Relaxed structures from a DFT study of the aqueous cleavage of the Si-H bond of Si(OH)F2-H by water; 3 further explicit waters

They can include metastable forms and fragments. Learned potentials proposed many of the starting structures.

The reactants' complex (2 F, 10 H, 5 O and 1 Si atoms, singlet), relaxed in B3LYP-D4 in a continuum of water:
18
pbc="F F F"
O 0.072 2.327 0.475
Si -1.365 2.094 -0.186
F -2.157 0.885 0.521
F -1.236 1.608 -1.719
H -2.186 3.298 -0.14
O -0.901 -2.182 -0.5
O 0.311 -1.54 1.868
O 1.751 0.334 0.595
O 0.902 -0.626 -1.892
H 0.394 0.107 -2.273
H -0.28 -1.677 -1.082
H -0.799 -3.109 -0.763
H -0.197 -1.832 1.068
H -0.348 -1.142 2.457
H 2.642 0.46 0.954
H 1.303 -0.356 1.16
H 1.327 -0.244 -1.092
H 0.765 1.596 0.55

The products' complex (2 F, 10 H, 5 O and 1 Si atoms, singlet), relaxed in B3LYP-D4 in a continuum of water:
18
pbc="F F F"
O -1.131 -1.044 -1.349
Si 0.398 -1.327 -1.726
F 0.638 -0.672 -3.171
F 0.667 -2.889 -1.978
H 0.058 2.334 -2.111
O -0.635 0.663 2.453
O 1.522 -0.864 -0.678
O 1.299 1.461 0.606
O -1.985 -1.257 1.097
H -1.46 -1.146 -0.396
H 1.462 0.015 -0.211
H 0.08 0.976 1.853
H -0.178 0.347 3.247
H -0.573 2.158 -1.722
H 0.963 2.142 0
H 2.127 1.82 0.964
H -1.767 -2.122 1.478
H -1.484 -0.594 1.643

An intermediate (2 F, 10 H, 5 O and 1 Si atoms, singlet), relaxed in B3LYP-D4 in a continuum of water:
18
pbc="F F F"
O 0.756 -1.114 1.487
Si 1.473 -1.119 -0.042
F 1.567 0.612 0.037
F 1.379 -2.843 -0.144
H 2.936 -1.18 -0.231
O -1.541 0.7 -0.968
O 0.407 -0.956 -1.358
O 0.093 2.682 -0.914
O -1.686 0.193 1.533
H 0.586 -2.005 1.829
H 0.119 -1.805 -1.729
H -1.027 1.586 -0.983
H -1.725 0.513 0.031
H -0.825 0.012 -1.214
H -0.083 3.363 -0.245
H 0.768 2.09 -0.516
H -0.827 -0.292 1.621
H -2.371 -0.437 1.805

An intermediate (2 F, 10 H, 5 O and 1 Si atoms, singlet), relaxed in B3LYP-D4 in a continuum of water:
18
pbc="F F F"
O 1.862 0.054 0.124
Si 1.365 1.238 1.145
F 0.935 2.653 0.447
F 2.914 1.775 1.49
H 1.018 0.991 2.55
O -0.564 0.775 0.845
O -1.083 -1.82 1.26
O 0.07 -1.554 -1.233
O -1.39 0.745 -1.752
H 1.212 -0.519 -0.346
H -0.9 0.857 -0.085
H -0.504 -2.248 1.91
H -0.667 -1.998 0.386
H -0.797 -0.157 1.126
H 0.384 -2.104 -1.966
H -0.497 -0.855 -1.629
H -2.345 0.754 -1.927
H -1.014 1.415 -2.345
